Relaxed structures: Fm-3m Rb2PtCl6(111) on P3121 Te(10-10)

4 cells of Rb2PtCl6(111) on 6 of Te(10-10), with [1-21] along [0001]; the film is strained by −1.2% and −3.7% in the plane and +1.7% along its normal. The learned potential PET-MAD placed the film on the substrate, for up to three pairs of terminations. DFT then relaxed up to 6 Å on each side of the interface, with the rest of the substrate held and the rest of the film rigid, and the same atoms of each slab alone.

The interface (96 Cl, 16 Pt, 32 Rb and 108 Te atoms), relaxed in r2SCAN+rVV10:
252
Lattice="0 11.9007 0 -13.3997 0 0 0 0 57.6" pbc="T T F"
Te -10.651 5.838 6.517
Te -6.184 5.838 6.517
Te -1.718 5.838 6.517
Te -10.651 11.788 6.517
Te -6.184 11.788 6.517
Te -1.718 11.788 6.517
Te -12.331 1.902 7.43
Te -7.864 1.902 7.43
Te -3.398 1.902 7.43
Te -12.331 7.852 7.43
Te -7.864 7.852 7.43
Te -3.398 7.852 7.43
Te -10.583 3.876 8.542
Te -6.116 3.876 8.542
Te -1.65 3.876 8.542
Te -10.583 9.826 8.542
Te -6.116 9.826 8.542
Te -1.65 9.826 8.542
Te -12.827 5.936 10.438
Te -8.36 5.936 10.438
Te -3.894 5.936 10.438
Te -12.827 11.886 10.438
Te -8.36 11.886 10.438
Te -3.894 11.886 10.438
Te -10.118 1.983 11.451
Te -5.651 1.983 11.451
Te -1.185 1.983 11.451
Te -10.118 7.934 11.451
Te -5.651 7.934 11.451
Te -1.185 7.934 11.451
Te -12.807 3.967 12.477
Te -8.341 3.967 12.477
Te -3.874 3.967 12.477
Te -12.807 9.917 12.477
Te -8.341 9.917 12.477
Te -3.874 9.917 12.477
Te -10.574 0 14.293
Te -6.107 0 14.293
Te -1.641 0 14.293
Te -10.574 5.95 14.293
Te -6.107 5.95 14.293
Te -1.641 5.95 14.293
Te -12.351 1.983 15.319
Te -7.885 1.983 15.319
Te -3.418 1.983 15.319
Te -12.351 7.934 15.319
Te -7.885 7.934 15.319
Te -3.418 7.934 15.319
Te -10.574 3.967 16.345
Te -6.107 3.967 16.345
Te -1.641 3.967 16.345
Te -10.574 9.917 16.345
Te -6.107 9.917 16.345
Te -1.641 9.917 16.345
Te -12.807 0 18.161
Te -8.341 0 18.161
Te -3.874 0 18.161
Te -12.807 5.95 18.161
Te -8.341 5.95 18.161
Te -3.874 5.95 18.161
Te -10.118 1.983 19.187
Te -5.651 1.983 19.187
Te -1.185 1.983 19.187
Te -10.118 7.934 19.187
Te -5.651 7.934 19.187
Te -1.185 7.934 19.187
Te -12.807 3.967 20.214
Te -8.341 3.967 20.214
Te -3.874 3.967 20.214
Te -12.807 9.917 20.214
Te -8.341 9.917 20.214
Te -3.874 9.917 20.214
Te -10.574 0 22.029
Te -6.107 0 22.029
Te -1.641 0 22.029
Te -10.574 5.95 22.029
Te -6.107 5.95 22.029
Te -1.641 5.95 22.029
Te -12.351 1.983 23.056
Te -7.885 1.983 23.056
Te -3.418 1.983 23.056
Te -12.351 7.934 23.056
Te -7.885 7.934 23.056
Te -3.418 7.934 23.056
Te -10.588 3.972 24.069
Te -6.126 3.974 24.079
Te -1.658 3.972 24.071
Te -10.591 9.923 24.077
Te -6.121 9.923 24.066
Te -1.66 9.922 24.078
Te -8.372 0.03 25.887
Te -3.947 0.053 25.917
Te -12.845 5.978 25.897
Te -8.416 5.999 25.945
Te -3.917 5.981 25.921
Te -12.87 0.023 25.962
Te -10.164 1.974 26.978
Te -5.722 2.026 26.998
Te -1.261 1.992 26.985
Te -5.71 7.938 26.983
Te -1.23 7.933 26.981
Te -10.182 7.975 27
Te -12.883 3.986 27.861
Te -8.487 4.014 27.927
Te -4.021 4.05 27.946
Te -8.417 9.973 27.886
Te -3.998 9.976 27.892
Te -12.948 9.953 27.96
Cl -9.42 5.907 30.931
Cl -12.771 11.889 30.931
Cl -4.402 2.744 31.021
Cl -11.133 2.832 30.984
Cl -7.683 2.768 30.982
Cl -1.011 2.825 31.008
Rb -6.056 5.768 30.981
Cl -2.712 5.888 30.96
Cl -7.756 8.717 30.988
Cl -4.371 8.716 31.014
Cl -11.041 8.768 30.966
Cl -1.102 8.763 30.992
Rb -2.694 11.75 31.038
Rb -9.438 11.777 31.04
Cl -6.063 11.807 30.975
Rb -12.775 5.85 31.079
Pt -6.063 1.794 32.344
Pt -12.763 1.855 32.33
Pt -9.415 7.78 32.319
Pt -2.721 7.768 32.343
Cl -4.442 0.842 33.727
Cl -11.136 0.889 33.693
Cl -7.706 0.862 33.709
Cl -0.985 0.882 33.697
Cl -12.762 3.732 33.726
Cl -6.063 3.695 33.703
Cl -11.045 6.841 33.695
Cl -7.793 6.809 33.685
Cl -4.347 6.797 33.707
Cl -1.087 6.828 33.717
Cl -9.408 9.67 33.7
Cl -2.727 9.655 33.719
Rb -9.414 3.835 33.807
Rb -2.715 3.824 33.825
Rb -12.763 9.791 33.806
Rb -6.073 9.765 33.822
Rb -12.767 1.839 36.635
Rb -6.067 1.839 36.635
Rb -9.417 7.789 36.635
Rb -2.717 7.789 36.635
Cl -9.419 1.936 36.737
Cl -2.719 1.936 36.737
Cl -11.046 4.784 36.73
Cl -7.786 4.777 36.73
Cl -4.347 4.784 36.73
Cl -1.086 4.777 36.73
Cl -12.769 7.887 36.737
Cl -6.069 7.887 36.737
Cl -11.136 10.727 36.73
Cl -7.697 10.735 36.73
Cl -4.436 10.727 36.73
Cl -0.997 10.735 36.73
Pt -9.418 3.83 38.095
Pt -2.718 3.83 38.095
Pt -12.768 9.781 38.095
Pt -6.068 9.781 38.095
Cl -11.053 2.885 39.457
Cl -7.786 2.879 39.459
Cl -4.354 2.885 39.457
Cl -1.087 2.879 39.459
Cl -9.417 5.724 39.452
Cl -2.717 5.724 39.452
Cl -11.136 8.829 39.459
Cl -7.704 8.835 39.457
Cl -4.436 8.829 39.459
Cl -1.004 8.835 39.457
Cl -12.767 11.675 39.452
Cl -6.067 11.675 39.452
Rb -12.768 5.823 39.553
Rb -6.069 5.823 39.553
Rb -9.419 11.774 39.553
Rb -2.719 11.774 39.553
Rb -9.417 3.822 42.412
Rb -2.717 3.822 42.412
Rb -12.767 9.772 42.412
Rb -6.067 9.772 42.412
Cl -11.046 0.817 42.507
Cl -7.786 0.81 42.507
Cl -4.347 0.817 42.507
Cl -1.086 0.81 42.507
Cl -12.769 3.92 42.515
Cl -6.069 3.92 42.515
Cl -11.136 6.76 42.507
Cl -7.697 6.768 42.507
Cl -4.436 6.76 42.507
Cl -0.997 6.768 42.507
Cl -9.419 9.87 42.515
Cl -2.719 9.87 42.515
Pt -12.768 5.814 43.872
Pt -6.068 5.814 43.872
Pt -9.418 11.764 43.872
Pt -2.718 11.764 43.872
Cl -9.417 1.757 45.229
Cl -2.717 1.757 45.229
Cl -11.136 4.862 45.236
Cl -7.704 4.868 45.235
Cl -4.436 4.862 45.236
Cl -1.004 4.868 45.235
Cl -12.767 7.708 45.229
Cl -6.067 7.708 45.229
Cl -11.053 10.818 45.235
Cl -7.786 10.812 45.236
Cl -4.354 10.818 45.235
Cl -1.087 10.812 45.236
Rb -12.768 1.856 45.33
Rb -6.069 1.856 45.33
Rb -9.419 7.807 45.33
Rb -2.719 7.807 45.33
Rb -12.765 5.818 48.175
Rb -6.065 5.818 48.175
Rb -9.415 11.768 48.175
Rb -2.715 11.768 48.175
Cl -11.138 2.808 48.295
Cl -7.691 2.813 48.296
Cl -4.439 2.808 48.295
Cl -0.991 2.813 48.296
Cl -9.416 5.925 48.319
Cl -2.716 5.925 48.319
Cl -11.041 8.763 48.296
Cl -7.788 8.758 48.295
Cl -4.341 8.763 48.296
Cl -1.089 8.758 48.295
Cl -12.766 11.875 48.319
Cl -6.066 11.875 48.319
Pt -12.764 1.87 49.681
Pt -6.064 1.87 49.681
Pt -9.414 7.821 49.681
Pt -2.714 7.821 49.681
Cl -11.129 0.921 51.045
Cl -7.7 0.923 51.044
Cl -4.429 0.921 51.045
Cl -1 0.923 51.044
Cl -12.765 3.782 51.02
Cl -6.065 3.782 51.02
Rb -9.412 3.868 50.972
Rb -2.712 3.868 50.972
Cl -11.05 6.873 51.044
Cl -7.779 6.871 51.045
Cl -4.35 6.873 51.044
Cl -1.079 6.871 51.045
Cl -9.415 9.732 51.02
Cl -2.715 9.732 51.02
Rb -12.762 9.819 50.972
Rb -6.062 9.819 50.972

The strained slab of Fm-3m Rb2PtCl6(111) alone (96 Cl, 16 Pt and 32 Rb atoms), relaxed in r2SCAN+rVV10:
144
Lattice="0 11.9007 0 -13.3997 0 0 0 0 33.6" pbc="T T F"
Cl -11.129 2.762 6.771
Cl -7.703 2.762 6.769
Cl -4.43 2.762 6.771
Cl -1.003 2.763 6.769
Rb -12.766 5.765 6.823
Rb -6.067 5.765 6.823
Cl -9.417 5.855 6.792
Cl -2.717 5.856 6.792
Cl -11.053 8.713 6.768
Cl -7.78 8.712 6.77
Cl -4.353 8.713 6.769
Cl -1.08 8.712 6.771
Rb -9.416 11.716 6.823
Rb -2.716 11.716 6.823
Cl -12.767 11.806 6.792
Cl -6.067 11.806 6.792
Pt -12.767 1.815 8.123
Pt -6.067 1.815 8.122
Pt -9.418 7.766 8.122
Pt -2.718 7.765 8.123
Cl -11.141 0.874 9.505
Cl -7.695 0.875 9.503
Cl -4.442 0.874 9.505
Cl -0.995 0.875 9.504
Cl -12.768 3.711 9.483
Cl -6.068 3.711 9.483
Cl -11.045 6.825 9.503
Cl -7.792 6.825 9.505
Cl -4.345 6.825 9.503
Cl -1.092 6.824 9.505
Cl -9.418 9.661 9.482
Cl -2.719 9.661 9.484
Rb -9.418 3.819 9.61
Rb -2.719 3.82 9.609
Rb -12.769 9.769 9.609
Rb -6.069 9.769 9.609
Rb -12.772 1.833 12.451
Rb -6.072 1.833 12.451
Cl -11.051 4.778 12.547
Cl -7.79 4.771 12.547
Cl -4.351 4.778 12.547
Cl -1.091 4.771 12.547
Rb -9.422 7.783 12.451
Rb -2.722 7.783 12.451
Cl -11.14 10.721 12.547
Cl -7.701 10.729 12.547
Cl -4.44 10.721 12.547
Cl -1.001 10.729 12.547
Cl -9.424 1.931 12.555
Cl -2.724 1.931 12.555
Cl -12.774 7.881 12.555
Cl -6.074 7.881 12.555
Pt -9.423 3.825 13.912
Pt -2.723 3.825 13.912
Pt -12.773 9.775 13.912
Pt -6.073 9.775 13.912
Cl -11.058 2.879 15.274
Cl -7.791 2.873 15.276
Cl -4.358 2.879 15.274
Cl -1.091 2.873 15.276
Cl -9.421 5.718 15.269
Cl -2.722 5.718 15.269
Cl -11.141 8.823 15.276
Cl -7.708 8.829 15.274
Cl -4.441 8.823 15.276
Cl -1.008 8.829 15.274
Cl -12.771 11.669 15.269
Cl -6.071 11.669 15.269
Rb -12.773 5.817 15.37
Rb -6.073 5.817 15.37
Rb -9.423 11.768 15.37
Rb -2.723 11.768 15.37
Rb -9.422 3.816 18.229
Rb -2.722 3.816 18.229
Rb -12.772 9.767 18.229
Rb -6.072 9.767 18.229
Cl -11.051 0.811 18.324
Cl -7.79 0.804 18.324
Cl -4.351 0.811 18.324
Cl -1.091 0.804 18.324
Cl -12.774 3.914 18.332
Cl -6.074 3.914 18.332
Cl -11.14 6.755 18.324
Cl -7.701 6.762 18.324
Cl -4.44 6.755 18.324
Cl -1.001 6.762 18.324
Cl -9.424 9.864 18.332
Cl -2.724 9.864 18.332
Pt -12.773 5.808 19.689
Pt -6.073 5.808 19.689
Pt -9.423 11.758 19.689
Pt -2.723 11.758 19.689
Cl -9.421 1.752 21.046
Cl -2.722 1.752 21.046
Cl -12.771 7.702 21.046
Cl -6.071 7.702 21.046
Rb -12.773 1.851 21.147
Rb -6.073 1.851 21.147
Cl -11.141 4.856 21.053
Cl -7.708 4.862 21.052
Cl -4.441 4.856 21.053
Cl -1.008 4.862 21.052
Rb -9.423 7.801 21.147
Rb -2.723 7.801 21.147
Cl -11.058 10.813 21.052
Cl -7.791 10.807 21.053
Cl -4.358 10.813 21.052
Cl -1.091 10.807 21.053
Rb -12.769 5.812 23.992
Rb -6.07 5.812 23.992
Rb -9.419 11.763 23.992
Rb -2.72 11.763 23.992
Cl -11.143 2.802 24.112
Cl -7.696 2.807 24.113
Cl -4.443 2.802 24.112
Cl -0.996 2.807 24.113
Cl -9.421 5.919 24.136
Cl -2.721 5.919 24.136
Cl -11.046 8.757 24.113
Cl -7.793 8.752 24.112
Cl -4.346 8.757 24.113
Cl -1.093 8.752 24.112
Cl -12.77 11.869 24.136
Cl -6.071 11.869 24.136
Pt -12.768 1.865 25.498
Pt -6.069 1.865 25.498
Pt -9.418 7.815 25.498
Pt -2.719 7.815 25.498
Cl -12.769 3.776 26.837
Cl -6.069 3.776 26.837
Rb -9.417 3.862 26.789
Rb -2.717 3.862 26.789
Cl -9.419 9.726 26.837
Cl -2.72 9.726 26.837
Rb -12.767 9.813 26.789
Rb -6.067 9.813 26.789
Cl -11.134 0.915 26.862
Cl -7.704 0.917 26.861
Cl -4.434 0.915 26.862
Cl -1.004 0.917 26.861
Cl -11.054 6.867 26.861
Cl -7.784 6.866 26.862
Cl -4.354 6.867 26.861
Cl -1.084 6.866 26.862
